Relaxed structures: Cmc21 BaZnF4(010) on P4/mmm K2PdCl4(201)

3 cells of BaZnF4(010) on 1 of K2PdCl4(201), with [10-1] along [010]; the film is strained by +4.7% and −2.2% in the plane and −0.9% along its normal. The learned potential PET-MAD placed the film on the substrate, for up to three pairs of terminations. DFT then relaxed up to 6 Å on each side of the interface, with the rest of the substrate held and the rest of the film rigid, and the same atoms of each slab alone.

The interface (18 Ba, 28 Cl, 72 F, 14 K, 7 Pd and 18 Zn atoms), relaxed in r2SCAN+rVV10:
157
Lattice="7.0043 0 0 0 10.6497 0 0 0 53.76" pbc="T T F"
Cl 1.611 6.538 6.842
Cl 5.38 6.551 6.831
K 3.489 8.86 6.857
Pd 6.997 7.605 8.081
Cl 1.645 8.732 9.291
Cl 5.345 8.733 9.289
K 3.499 5.928 9.374
K 7.002 0.776 9.64
Cl 1.648 3.355 9.554
Cl 5.353 3.358 9.553
Pd 7.003 4.454 10.756
Cl 1.641 5.568 11.97
Cl 5.361 5.569 11.97
K 3.499 2.986 12.119
K -0.001 8.268 12.088
Cl 1.649 0.345 12.218
Cl 5.352 0.351 12.217
Pd 0 1.436 13.433
Cl 1.637 2.513 14.666
Cl 5.367 2.513 14.666
K 0 5.25 14.752
Cl 1.637 7.988 14.838
Cl 5.367 7.988 14.838
K 3.502 10.575 14.752
Pd 0 9.064 16.071
Cl 1.637 10.141 17.304
Cl 5.367 10.141 17.304
K 0 2.229 17.39
K 3.502 7.554 17.39
Cl 1.637 4.966 17.476
Cl 5.367 4.966 17.476
Pd 0 6.043 18.709
Cl 1.639 7.147 19.916
Cl 5.36 7.115 19.934
K 3.497 4.547 20.068
K 6.942 9.879 20.052
Cl 1.618 2.016 20.177
Cl 5.378 1.987 20.195
Pd 7.001 3.089 21.435
Cl 1.638 4.211 22.632
K 0.034 6.83 22.565
K 3.515 1.32 22.666
Cl 5.339 4.131 22.687
Cl 1.475 9.599 22.712
Cl 5.23 9.278 22.834
Pd 6.777 10.584 23.922
Cl 1.307 1.458 24.777
Cl 5.097 0.727 25.314
K 6.476 3.737 25.573
F 6.205 5.959 27.011
F 1.712 9.919 27.086
F 4.452 3.29 27.156
F 1.605 4.47 27.524
F 4.15 8.194 27.502
Ba 2.247 1.815 27.681
F 6.742 1.542 27.793
Ba 6.319 9.486 27.986
Ba 3.899 5.726 28.26
Zn 0.4 5.724 28.529
F 1.585 7.418 28.548
Zn 2.785 9.17 28.497
F 4.08 0.215 28.709
Zn 5.368 2.506 28.706
F 6.114 4.268 29.271
F 6.048 7.066 29.485
F 3.63 3.179 29.579
F 1.423 10.429 29.587
F 1.451 5.21 30.208
F 3.558 8.505 30.224
F 5.904 1.575 30.341
F 6.178 9.422 30.937
F 3.974 5.76 31.007
F 1.537 2.267 31.06
Zn 0.47 0.487 31.167
Zn 2.76 3.96 31.177
Zn 5.154 7.579 31.164
Ba 4.084 0.307 31.928
Ba 6.439 3.852 31.985
Ba 1.79 7.372 31.988
F 4.008 3.016 32.343
F 6.342 6.566 32.343
F 1.673 10.116 32.343
F 6.493 1.163 32.752
F 1.824 4.713 32.752
F 4.159 8.262 32.752
F 2.991 1.159 34.16
F 5.326 4.709 34.16
F 0.656 8.259 34.16
F 0.507 3.017 34.569
F 2.841 6.567 34.569
F 5.176 10.117 34.569
Ba 0.601 0.297 34.953
Ba 2.936 3.847 34.953
Ba 5.271 7.397 34.953
Zn 3.948 0.445 35.744
Zn 6.283 3.995 35.744
Zn 1.613 7.545 35.744
F 5.058 2.25 35.93
F 0.388 5.8 35.93
F 2.723 9.349 35.93
F 2.443 1.585 36.607
F 4.778 5.135 36.607
F 0.108 8.685 36.607
F 0.108 3.356 37.403
F 2.443 6.906 37.403
F 4.778 10.456 37.403
F 0.391 0.474 38.081
F 2.726 4.024 38.081
F 5.06 7.574 38.081
Zn 1.616 2.223 38.269
Zn 3.95 5.773 38.269
Zn 6.285 9.323 38.269
Ba 5.271 2.072 39.058
Ba 0.602 5.622 39.058
Ba 2.937 9.172 39.058
F 2.84 1.241 39.443
F 5.175 4.791 39.443
F 0.505 8.341 39.443
F 0.656 2.938 39.852
F 2.991 6.488 39.852
F 5.326 10.037 39.852
F 4.158 2.934 41.261
F 6.493 6.484 41.261
F 1.824 10.034 41.261
F 6.344 1.242 41.67
F 1.674 4.792 41.67
F 4.009 8.342 41.67
Ba 1.769 2.072 42.054
Ba 4.104 5.622 42.054
Ba 6.438 9.172 42.054
Zn 5.123 2.236 42.834
Zn 0.454 5.786 42.834
Zn 2.788 9.336 42.834
F 3.905 0.488 43.061
F 6.24 4.038 43.061
F 1.57 7.588 43.061
F 3.651 3.352 43.744
F 5.985 6.902 43.744
F 1.316 10.451 43.744
F 6.071 1.539 44.401
F 1.401 5.089 44.401
F 3.736 8.638 44.401
F 1.639 2.21 45.22
F 3.974 5.76 45.22
F 6.308 9.31 45.22
Zn 0.544 0.405 45.491
Zn 2.879 3.955 45.491
Zn 5.214 7.505 45.491
Ba 4.189 0.252 45.964
Ba 6.524 3.801 45.964
Ba 1.854 7.351 45.964
F 4.175 2.871 46.451
F 6.51 6.42 46.451
F 1.84 9.97 46.451
F 6.495 1.195 46.908
F 1.825 4.745 46.908
F 4.16 8.295 46.908

The strained slab of Cmc21 BaZnF4(010) alone (18 Ba, 72 F and 18 Zn atoms), relaxed in r2SCAN+rVV10:
108
Lattice="7.0043 0 0 0 10.6497 0 0 0 33.6" pbc="T T F"
F 4.141 2.987 6.898
F 6.481 6.541 6.898
F 1.807 10.092 6.899
F 6.498 1.113 7.342
F 1.83 4.667 7.348
F 4.163 8.21 7.351
Ba 4.176 5.593 7.849
Ba 6.507 9.148 7.848
Ba 1.834 2.051 7.852
Zn 5.202 2.193 8.306
Zn 0.536 5.751 8.307
Zn 2.867 9.298 8.307
F 3.97 0.445 8.587
F 6.304 3.996 8.581
F 1.632 7.554 8.586
F 3.737 3.324 9.414
F 6.067 6.873 9.412
F 1.4 10.429 9.412
F 5.988 1.59 10.049
F 1.316 5.139 10.049
F 3.646 8.687 10.051
F 1.563 2.275 10.741
F 3.899 5.819 10.738
F 6.233 9.372 10.737
Zn 0.445 0.472 10.981
Zn 2.78 4.023 10.981
Zn 5.116 7.571 10.981
Ba 4.083 0.323 11.713
Ba 6.419 3.873 11.714
Ba 1.75 7.421 11.715
F 4.001 3.022 12.137
F 6.335 6.572 12.137
F 1.666 10.122 12.137
F 6.487 1.169 12.546
F 1.817 4.719 12.546
F 4.152 8.269 12.546
F 2.984 1.165 13.954
F 5.319 4.715 13.954
F 0.65 8.265 13.954
F 0.5 3.024 14.363
F 2.835 6.573 14.363
F 5.17 10.123 14.363
Ba 0.595 0.303 14.747
Ba 2.929 3.853 14.747
Ba 5.264 7.403 14.747
Zn 3.942 0.451 15.538
Zn 6.276 4.001 15.538
Zn 1.607 7.551 15.538
F 5.051 2.256 15.724
F 0.382 5.806 15.724
F 2.716 9.356 15.724
F 2.436 1.591 16.401
F 4.771 5.141 16.401
F 0.101 8.691 16.401
F 0.102 3.362 17.197
F 2.436 6.912 17.197
F 4.771 10.462 17.197
F 0.384 0.48 17.875
F 2.719 4.03 17.875
F 5.054 7.58 17.875
Zn 1.609 2.229 18.063
Zn 3.944 5.779 18.063
Zn 6.278 9.329 18.063
Ba 5.265 2.078 18.852
Ba 0.595 5.628 18.852
Ba 2.93 9.178 18.852
F 2.833 1.247 19.237
F 5.168 4.797 19.237
F 0.499 8.347 19.237
F 0.65 2.944 19.646
F 2.984 6.494 19.646
F 5.319 10.044 19.646
F 4.152 2.94 21.054
F 6.487 6.49 21.054
F 1.817 10.04 21.054
F 6.337 1.249 21.464
F 1.667 4.798 21.464
F 4.002 8.348 21.464
Ba 1.762 2.078 21.848
Ba 4.097 5.628 21.848
Ba 6.432 9.178 21.848
Zn 5.117 2.242 22.628
Zn 0.447 5.792 22.628
Zn 2.782 9.342 22.628
F 3.898 0.494 22.855
F 6.233 4.044 22.855
F 1.563 7.594 22.855
F 3.644 3.358 23.538
F 5.979 6.908 23.538
F 1.309 10.458 23.538
F 6.064 1.545 24.195
F 1.395 5.095 24.195
F 3.729 8.645 24.195
F 1.632 2.217 25.014
F 3.967 5.767 25.014
F 6.302 9.316 25.014
Zn 0.538 0.412 25.285
Zn 2.872 3.962 25.285
Zn 5.207 7.511 25.285
Ba 4.182 0.258 25.758
Ba 6.517 3.808 25.758
Ba 1.847 7.357 25.758
F 4.168 2.877 26.245
F 6.503 6.427 26.245
F 1.834 9.977 26.245
F 6.488 1.201 26.702
F 1.818 4.751 26.702
F 4.153 8.301 26.702
